Relaxed surfaces of TiNiCo2 (P4/mmm)

Miller indices refer to the conventional cell with roughly a = 3.6 Å, c = 3.6 Å. A slab's termination, or an adsorbate's site, needn't be the most stable one. Unless it was free, the lattice is the bulk crystal's, which may come from another functional.

A (111) slab (10 Co, 5 Ni and 5 Ti atoms, net moment 10 μB), relaxed in RPBE:
20
Lattice="5.1447 0 0 2.5804 4.4507 0 0 0 23.0968" pbc="T T F"
Ni 3.841 2.213 7.371
Co 6.408 2.213 7.419
Co 5.129 4.434 7.419
Ti 7.706 4.44 7.378
Ti 2.601 1.499 9.439
Co 5.167 1.479 9.424
Co 3.871 3.728 9.424
Ni 6.466 3.725 9.457
Ni 1.298 0.748 11.548
Co 3.871 0.748 11.548
Co 2.588 2.973 11.548
Ti 5.161 2.973 11.548
Ni 3.856 2.221 13.64
Co 2.574 0.017 13.673
Co 1.306 2.219 13.673
Ti 7.72 4.448 13.658
Ti 2.616 1.507 15.719
Co 5.193 1.513 15.678
Co 3.914 3.734 15.678
Ni 6.481 3.734 15.726

A (111) slab with N added as an adsorbate (30 Co, 1 N, 15 Ni and 15 Ti atoms, net moment 26.5 μB), relaxed in RPBE with the first 36 atoms held:
61
Lattice="0.0162 8.9015 0 -7.7089 4.4507 0 0 0 23.0968" pbc="T T F"
Ni -1.304 2.213 6.121
Ti -2.583 4.44 6.128
Ni -3.868 6.663 6.121
Ti -5.148 8.89 6.128
Ti -0.003 8.89 6.128
Ni -6.433 11.114 6.121
Co -5.161 4.434 6.169
Co -0.016 4.434 6.169
Co -6.446 6.664 6.169
Co -1.301 6.664 6.169
Co -2.58 8.884 6.169
Co -3.865 11.114 6.169
Ti -2.543 1.499 8.189
Co -6.418 3.728 8.174
Ni -3.823 3.725 8.207
Co -1.273 3.728 8.174
Co -7.687 5.93 8.174
Ti -5.108 5.95 8.189
Co -2.542 5.93 8.174
Ni -6.388 8.176 8.207
Co -3.838 8.179 8.174
Ni -1.243 8.176 8.207
Ti -7.672 10.4 8.189
Co -5.106 10.381 8.174
Co -1.274 0.748 10.298
Ti -5.129 2.973 10.298
Co -2.556 2.973 10.298
Ni -6.411 5.199 10.298
Co -3.838 5.199 10.298
Ni -1.266 5.199 10.298
Ti -7.693 7.424 10.298
Co -5.12 7.424 10.298
Ti -2.548 7.424 10.298
Co -6.403 9.649 10.298
Ni -3.83 9.649 10.298
Co -7.685 11.875 10.298
Ni -1.285 2.215 12.387
Ti -2.57 4.447 12.408
Ti -7.699 4.457 12.376
Co -5.137 4.474 12.409
Co 0.005 4.46 12.409
Co -6.399 6.664 12.409
Ni -3.85 6.674 12.386
Co -1.259 6.683 12.432
Ti -5.134 8.898 12.408
Co -2.543 8.911 12.432
Ni -6.421 11.129 12.387
Co -3.832 11.119 12.409
Ti -2.621 1.544 14.434
Co -1.269 3.76 14.431
Ti -5.091 5.959 14.442
Co -2.522 5.972 14.426
Co -3.791 8.175 14.426
Ti -7.672 10.311 14.434
Co -5.076 10.369 14.431
Co -0.002 1.599 14.456
Ni -3.833 3.744 14.47
Ni -6.376 8.158 14.47
Co -6.311 12.548 14.456
Ni -1.232 8.182 14.554
N -7.509 4.566 15.334
